Relaxed point defects in CaNbO4 (P-1)

Each is one defect in a periodic cell, named by the atoms that it adds and removes. Nearby atoms may have rearranged, and its site needn't be the most stable one. Unless it was free, the lattice is the bulk crystal's, which may come from another functional.

O in place of one Ca atom (Ca11Nb12O49, charge -1, atomic moments summing to 0.8 μB), loosely relaxed in r2SCAN:
72
Lattice="-3.4065 7.3209 5.962 -10.5776 -0.011 -0.0465 0.0448 -8.7931 5.9364" pbc="T T T"
Nb -6.615 -0.152 0.858
Nb -1.321 -0.202 0.868
O -5.991 -1.222 2.222
O -7.375 1.073 2.224
O -0.68 -1.196 2.269
O -2.27 0.974 2.272
O -7.646 -4.417 3.548
O -2.429 -4.462 3.627
O -3.927 -2.25 3.62
O -9.154 -2.202 3.577
O -1.884 0.835 3.646
O -6.974 0.946 3.581
O -9.336 2.451 3.593
O -3.318 3.115 3.631
O -8.274 3.48 3.622
Ca -1.016 -6.182 4.504
Ca -6.239 -6.127 4.487
Ca -10.917 -0.814 4.478
Ca -5.631 -0.809 4.484
Ca -10.258 4.499 4.483
Ca -5.054 4.571 4.508
Nb -8.572 -3.259 4.962
Nb -3.311 -3.247 5.032
Nb -7.985 2.021 4.986
Nb -2.703 2.104 5.023
O -10.121 -4.548 5.214
O -7.628 -7.629 5.421
O -4.728 -4.616 5.458
O -9.415 0.637 5.535
O -4.163 0.758 5.484
O -8.838 6.101 5.466
O -3.545 6.114 5.486
O -11.805 3.182 5.645
O -2.482 -7.566 5.671
O -1.825 -2.176 5.719
O -7.139 -2.113 5.673
O -6.51 3.203 5.691
O -7.357 -4.64 6.005
O -12.094 0.665 6.123
O -6.816 0.709 6.129
O -11.533 6.105 6.14
O -2.133 -4.698 6.178
O -6.198 6.029 6.16
O -10.472 -7.585 6.309
O -9.764 -2.245 6.349
O -4.499 -2.213 6.348
O -9.142 3.085 6.329
O -5.086 -7.621 6.351
O -3.86 3.148 6.383
Nb -11.128 -3.69 6.676
Nb -5.956 -3.599 6.788
Nb -10.596 1.743 6.784
Nb -5.329 1.835 6.8
Ca -3.626 -6.074 7.306
Ca -8.289 -0.702 7.3
Ca -3.069 -0.635 7.311
Ca -12.941 4.698 7.287
Ca -7.701 4.669 7.302
O -11.465 3.021 8.144
O -5.275 -4.577 8.181
O -10.614 -4.476 8.185
O -12.202 -2.398 8.231
O -6.829 -2.382 8.188
O -10.021 0.758 8.211
O -4.742 0.797 8.205
O -6.215 3.017 8.217
O -11.845 -2.563 9.491
O -13.307 -0.323 9.542
O -6.445 -2.53 9.561
O -7.975 -0.317 9.561
Nb -7.367 -1.335 10.955
Nb -12.696 -1.168 11.057

O in place of one Ca atom (Ca11Nb12O49, charge -3, atomic moments summing to 0.9 μB), loosely relaxed in r2SCAN:
72
Lattice="-3.4065 7.3209 5.962 -10.5776 -0.011 -0.0465 0.0448 -8.7931 5.9364" pbc="T T T"
Nb -1.279 -0.165 0.833
Nb -6.691 -0.087 0.97
O -7.908 1.052 1.892
O -5.989 -1.228 2.246
O -0.645 -1.145 2.262
O -2.23 1.005 2.262
O -7.67 -4.435 3.539
O -2.395 -4.447 3.639
O -3.969 -2.303 3.608
O -9.142 -2.199 3.569
O -1.879 0.837 3.644
O -3.34 3.071 3.646
O -6.729 1.057 3.721
O -9.371 2.555 3.678
O -8.303 3.557 3.688
Ca -6.256 -6.127 4.463
Ca -10.897 -0.789 4.464
Ca -5.631 -0.815 4.503
Ca -5.043 4.549 4.524
Ca -10.311 4.585 4.505
Ca -0.951 -6.191 4.554
Nb -7.879 1.956 4.861
Nb -8.606 -3.28 4.961
Nb -3.319 -3.267 5.03
Nb -2.697 2.088 5.056
O -7.573 -7.735 5.248
O -10.162 -4.479 5.205
O -4.742 -4.635 5.472
O -9.366 0.636 5.482
O -4.157 0.726 5.522
O -8.84 6.124 5.474
O -3.55 6.051 5.512
O -11.801 3.188 5.64
O -2.495 -7.547 5.699
O -7.152 -2.119 5.689
O -1.868 -2.13 5.653
O -6.481 3.181 5.695
O -7.366 -4.646 6.011
O -12.053 0.671 6.084
O -10.441 -7.64 6.186
O -2.124 -4.689 6.164
O -11.485 6.046 6.156
O -6.188 6.042 6.163
O -9.774 -2.214 6.329
O -4.515 -2.216 6.34
O -6.845 0.714 6.332
O -9.117 3.086 6.394
O -3.843 3.137 6.389
O -5.105 -7.628 6.452
Nb -10.523 1.786 6.742
Nb -11.188 -3.588 6.764
Nb -5.971 -3.586 6.789
Nb -5.326 1.8 6.843
Ca -3.612 -6.061 7.32
Ca -8.315 -0.71 7.336
Ca -3.003 -0.668 7.294
Ca -12.95 4.703 7.281
Ca -7.701 4.659 7.27
O -12.255 -2.462 8.13
O -11.504 2.99 8.133
O -5.275 -4.555 8.187
O -10.543 -4.449 8.174
O -6.814 -2.366 8.212
O -9.976 0.785 8.179
O -6.147 3.068 8.223
O -4.695 0.809 8.257
O -11.973 -2.698 9.526
O -13.27 -0.341 9.481
O -6.414 -2.504 9.587
O -8.002 -0.329 9.607
Nb -12.631 -1.308 10.908
Nb -7.401 -1.353 11.007

O in place of one Nb atom (Ca12Nb11O49, charge -1), loosely relaxed in r2SCAN:
72
Lattice="-3.4065 7.3209 5.962 -10.5776 -0.011 -0.0465 0.0448 -8.7931 5.9364" pbc="T T T"
Nb -1.333 -0.222 0.912
Nb -6.551 -0.103 0.875
O -0.736 -1.231 2.298
O -5.927 -1.03 2.317
O -2.259 0.99 2.264
O -7.394 1.25 2.4
O -7.929 -4.6 3.59
O -2.411 -4.427 3.588
O -9.294 -2.297 3.616
O -3.946 -2.249 3.646
O -1.885 0.854 3.643
O -3.323 3.092 3.592
O -7.197 0.89 3.674
O -8.107 3.307 3.723
Ca -6.277 -6.138 4.463
Ca -0.944 -6.144 4.53
Ca -10.972 -0.766 4.542
Ca -4.963 4.572 4.467
Ca -5.643 -0.786 4.6
O -7.697 2.53 4.68
Ca -10.331 4.551 4.667
Nb -8.63 -3.328 4.971
Nb -3.296 -3.256 5.024
Nb -2.753 2.099 5.058
O -4.735 -4.611 5.433
O -6.569 3.078 5.37
O -10.037 -4.699 5.542
O -9.567 0.681 5.528
O -4.17 0.71 5.499
O -3.541 6.106 5.515
O -8.877 6.178 5.508
O -2.434 -7.567 5.637
O -7.145 -2.229 5.604
O -11.911 3.241 5.636
O -7.749 -7.517 5.726
O -1.83 -2.194 5.766
O -7.372 -4.722 6.147
O -12.159 0.741 6.109
O -2.071 -4.699 6.196
O -6.205 6.006 6.157
O -5.085 -7.557 6.331
O -6.692 0.492 6.3
O -4.039 3.167 6.28
O -11.476 6.099 6.289
O -10.388 -7.651 6.431
O -9.793 -2.299 6.369
O -4.48 -2.217 6.369
O -9.428 3.409 6.522
Nb -10.482 1.824 6.715
Nb -5.923 -3.573 6.788
Nb -5.382 1.658 6.85
Nb -11.185 -3.621 6.875
Ca -8.383 -0.614 7.236
Ca -3.591 -6.057 7.311
Ca -8.892 -6.048 7.284
Ca -13.014 4.573 7.318
Ca -2.931 -0.638 7.356
Ca -7.768 4.656 7.352
O -5.258 -4.56 8.173
O -6.864 -2.398 8.174
O -9.849 0.91 8.21
O -11.892 2.703 8.22
O -6.306 2.954 8.191
O -10.443 -4.596 8.281
O -12.111 -2.437 8.276
O -4.598 0.8 8.262
O -6.486 -2.554 9.552
O -13.243 -0.351 9.619
O -7.967 -0.343 9.551
O -11.719 -2.552 9.652
Nb -7.329 -1.314 10.94
Nb -12.639 -1.334 11.031

O in place of one Nb atom (Ca12Nb11O49, charge -3), loosely relaxed in r2SCAN:
72
Lattice="-3.4065 7.3209 5.962 -10.5776 -0.011 -0.0465 0.0448 -8.7931 5.9364" pbc="T T T"
Nb -1.299 -0.214 0.903
Nb -6.576 -0.137 0.886
O -7.461 1.236 2.129
O -0.698 -1.228 2.295
O -2.197 1.011 2.254
O -5.97 -0.986 2.377
O -7.027 1.526 3.507
O -8.287 3.466 3.483
O -7.906 -4.604 3.605
O -9.274 -2.293 3.615
O -3.979 -2.269 3.645
O -1.819 0.864 3.632
O -3.358 3.082 3.612
O -2.523 -4.544 3.718
O -8.152 2.16 4.081
Ca -6.274 -6.152 4.478
Ca -0.967 -6.164 4.477
Ca -10.978 -0.776 4.547
Ca -5.666 -0.768 4.645
Ca -10.171 4.481 4.589
Ca -5.1 4.453 4.573
Nb -8.644 -3.336 4.98
Nb -3.349 -3.262 5.043
Nb -2.716 2.116 5.073
O -4.182 0.758 5.432
O -10.089 -4.692 5.5
O -4.792 -4.621 5.467
O -3.543 6.066 5.515
O -8.828 6.154 5.527
O -7.741 -7.575 5.593
O -7.162 -2.245 5.616
O -9.536 0.569 5.593
O -11.782 3.203 5.573
O -2.434 -7.544 5.66
O -1.863 -2.184 5.73
O -6.395 3.218 5.894
O -12.139 0.728 6.115
O -7.41 -4.728 6.153
O -2.151 -4.69 6.223
O -6.199 6.058 6.18
O -11.457 6.052 6.25
O -10.369 -7.67 6.39
O -5.087 -7.576 6.36
O -9.786 -2.322 6.386
O -4.522 -2.22 6.395
O -6.63 0.411 6.356
O -3.808 3.149 6.352
O -9.391 3.365 6.52
Nb -10.436 1.8 6.71
Nb -11.25 -3.621 6.842
Nb -5.957 -3.593 6.822
Nb -5.45 1.797 6.775
Ca -3.606 -6.071 7.348
Ca -8.951 -6.019 7.288
Ca -8.356 -0.626 7.265
Ca -3.035 -0.551 7.332
Ca -7.659 4.545 7.274
Ca -12.933 4.572 7.302
O -10.627 -4.64 8.24
O -5.272 -4.565 8.201
O -12.088 -2.384 8.229
O -6.878 -2.409 8.212
O -9.825 0.916 8.237
O -4.483 1.013 8.241
O -11.804 2.739 8.213
O -6.323 2.93 8.309
O -11.683 -2.56 9.598
O -6.462 -2.536 9.58
O -13.325 -0.446 9.587
O -7.985 -0.359 9.579
Nb -12.633 -1.387 10.98
Nb -7.326 -1.311 10.978

O in place of one Nb atom (Ca12Nb11O49, charge -5), loosely relaxed in r2SCAN:
72
Lattice="-3.4065 7.3209 5.962 -10.5776 -0.011 -0.0465 0.0448 -8.7931 5.9364" pbc="T T T"
Nb -1.172 -0.156 0.798
Nb -6.589 -0.077 0.972
O -7.369 1.435 2.139
O -0.582 -1.161 2.216
O -2.186 0.997 2.205
O -5.953 -0.805 2.511
O -8.255 3.64 3.444
O -7.076 1.645 3.544
O -4.08 -2.401 3.558
O -1.816 0.86 3.594
O -3.372 3.037 3.615
O -2.664 -4.715 3.67
O -7.876 -4.572 3.66
O -9.37 -2.35 3.703
O -8.249 2.313 3.996
Ca -6.286 -6.199 4.506
Ca -0.905 -6.167 4.484
Ca -10.961 -0.753 4.48
Ca -5.044 4.487 4.546
Ca -10.14 4.511 4.588
Ca -5.669 -0.841 4.719
Nb -3.346 -3.307 4.975
Nb -8.751 -3.384 5.09
Nb -2.703 2.092 5.068
O -1.815 -2.249 5.362
O -4.173 0.728 5.427
O -3.44 6.092 5.377
O -10.108 -4.707 5.534
O -4.832 -4.661 5.487
O -2.415 -7.551 5.618
O -9.536 0.576 5.592
O -11.771 3.198 5.569
O -7.724 -7.544 5.68
O -7.24 -2.249 5.709
O -8.789 6.121 5.705
O -6.351 3.208 5.839
O -2.161 -4.723 6.133
O -12.138 0.699 6.124
O -6.111 6.05 6.128
O -7.439 -4.734 6.185
O -10.354 -7.634 6.321
O -4.538 -2.23 6.294
O -5.046 -7.542 6.351
O -6.642 0.387 6.375
O -3.782 3.129 6.359
O -9.371 3.35 6.523
O -9.884 -2.353 6.552
O -11.508 6.132 6.59
Nb -10.437 1.798 6.722
Nb -5.964 -3.606 6.803
Nb -5.452 1.772 6.752
Nb -11.462 -3.541 7.044
Ca -7.614 4.543 7.207
Ca -9.025 -6.009 7.281
Ca -3.583 -6.042 7.324
Ca -8.379 -0.676 7.302
Ca -3.068 -0.583 7.343
Ca -12.936 4.559 7.363
O -2.2 -2.635 7.976
O -5.246 -4.538 8.201
O -6.826 -2.388 8.221
O -9.813 0.92 8.241
O -4.485 1.005 8.219
O -11.748 2.784 8.25
O -10.759 -4.747 8.28
O -6.416 2.82 8.255
O -6.443 -2.539 9.596
O -8.041 -0.452 9.603
O -13.183 -0.339 9.554
O -11.06 -2.327 9.862
Nb -12.403 -1.486 10.771
Nb -7.331 -1.344 11.031

O in place of one Nb atom (Ca12Nb11O49, charge -2, atomic moments summing to 0.9 μB), loosely relaxed in r2SCAN:
72
Lattice="-3.4065 7.3209 5.962 -10.5776 -0.011 -0.0465 0.0448 -8.7931 5.9364" pbc="T T T"
Nb -1.318 -0.2 0.905
Nb -6.565 -0.136 0.857
O -0.709 -1.221 2.284
O -5.959 -1.014 2.333
O -2.205 1.027 2.251
O -7.473 1.235 2.262
O -7.894 -4.585 3.585
O -9.244 -2.26 3.597
O -1.819 0.879 3.626
O -7.054 1.113 3.553
O -8.495 3.022 3.595
O -3.339 3.103 3.609
O -2.497 -4.514 3.695
O -3.985 -2.286 3.674
O -7.876 2.257 4.397
Ca -6.269 -6.143 4.45
Ca -0.966 -6.145 4.468
Ca -10.974 -0.768 4.538
Ca -5.645 -0.781 4.626
Ca -10.297 4.536 4.632
Ca -5.036 4.486 4.58
Nb -8.627 -3.309 4.956
Nb -3.329 -3.273 5.065
Nb -2.724 2.105 5.062
O -4.171 0.748 5.443
O -10.067 -4.67 5.477
O -4.762 -4.641 5.502
O -9.544 0.638 5.524
O -3.555 6.1 5.498
O -8.871 6.17 5.498
O -2.448 -7.531 5.635
O -7.138 -2.242 5.626
O -11.825 3.219 5.598
O -7.749 -7.55 5.652
O -1.852 -2.184 5.743
O -6.405 3.262 5.858
O -7.398 -4.726 6.128
O -12.138 0.727 6.102
O -2.093 -4.689 6.245
O -11.478 6.073 6.249
O -6.22 6.082 6.184
O -5.102 -7.562 6.348
O -9.792 -2.273 6.335
O -6.647 0.472 6.287
O -3.838 3.153 6.34
O -10.388 -7.646 6.372
O -4.502 -2.247 6.435
O -9.397 3.391 6.484
Nb -10.451 1.821 6.686
Nb -11.197 -3.595 6.846
Nb -5.951 -3.604 6.836
Nb -5.434 1.798 6.771
Ca -8.941 -6.048 7.168
Ca -8.344 -0.6 7.227
Ca -3.612 -6.052 7.346
Ca -3.015 -0.561 7.329
Ca -12.957 4.576 7.304
Ca -7.679 4.571 7.3
O -10.437 -4.556 8.235
O -5.367 -4.625 8.235
O -12.109 -2.405 8.234
O -6.906 -2.424 8.211
O -9.824 0.923 8.198
O -4.544 0.959 8.226
O -11.808 2.752 8.199
O -6.316 2.941 8.291
O -7.963 -0.334 9.55
O -11.715 -2.559 9.607
O -6.514 -2.573 9.588
O -13.281 -0.39 9.58
Nb -12.647 -1.365 10.979
Nb -7.34 -1.291 10.96

O in place of one Nb atom (Ca12Nb11O49, charge -4, atomic moments summing to 0.9 μB), loosely relaxed in r2SCAN:
72
Lattice="-3.4065 7.3209 5.962 -10.5776 -0.011 -0.0465 0.0448 -8.7931 5.9364" pbc="T T T"
Nb -1.179 -0.134 0.784
Nb -6.578 -0.116 0.92
O -0.561 -1.123 2.195
O -2.173 1.023 2.19
O -7.433 1.353 2.291
O -5.931 -0.873 2.443
O -7.869 -4.552 3.648
O -4.101 -2.409 3.591
O -1.814 0.871 3.58
O -7.093 1.179 3.596
O -8.539 3.068 3.588
O -3.34 3.069 3.602
O -2.575 -4.623 3.654
O -9.37 -2.335 3.679
O -7.92 2.3 4.404
Ca -6.296 -6.191 4.49
Ca -0.904 -6.147 4.466
Ca -10.972 -0.758 4.485
Ca -4.968 4.533 4.549
Ca -10.248 4.572 4.633
Ca -5.676 -0.847 4.685
Nb -3.349 -3.309 5.002
Nb -8.75 -3.362 5.067
Nb -2.703 2.086 5.052
O -3.426 6.134 5.341
O -1.876 -2.186 5.448
O -4.178 0.735 5.407
O -10.101 -4.686 5.517
O -4.813 -4.673 5.514
O -9.552 0.622 5.546
O -2.429 -7.523 5.599
O -11.798 3.218 5.581
O -7.238 -2.244 5.714
O -8.796 6.119 5.67
O -7.736 -7.522 5.752
O -6.342 3.265 5.812
O -12.141 0.719 6.117
O -6.109 6.08 6.122
O -7.442 -4.737 6.174
O -2.131 -4.703 6.159
O -10.378 -7.599 6.257
O -5.074 -7.547 6.347
O -4.562 -2.238 6.33
O -6.68 0.463 6.298
O -3.797 3.13 6.345
O -9.914 -2.294 6.487
O -9.36 3.37 6.481
O -11.49 6.096 6.522
Nb -10.443 1.825 6.708
Nb -5.436 1.775 6.74
Nb -5.979 -3.61 6.817
Nb -11.439 -3.507 7.054
Ca -9.034 -6.052 7.163
Ca -7.626 4.584 7.235
Ca -3.596 -6.028 7.317
Ca -8.382 -0.653 7.274
Ca -3.042 -0.616 7.319
Ca -12.945 4.562 7.354
O -2.179 -2.671 8.056
O -5.341 -4.593 8.23
O -6.914 -2.441 8.228
O -9.799 0.947 8.217
O -4.549 0.934 8.197
O -11.735 2.808 8.238
O -6.327 2.902 8.239
O -10.577 -4.637 8.281
O -13.134 -0.263 9.522
O -6.545 -2.614 9.608
O -7.996 -0.402 9.581
O -11 -2.205 9.857
Nb -12.401 -1.434 10.739
Nb -7.33 -1.315 11.01
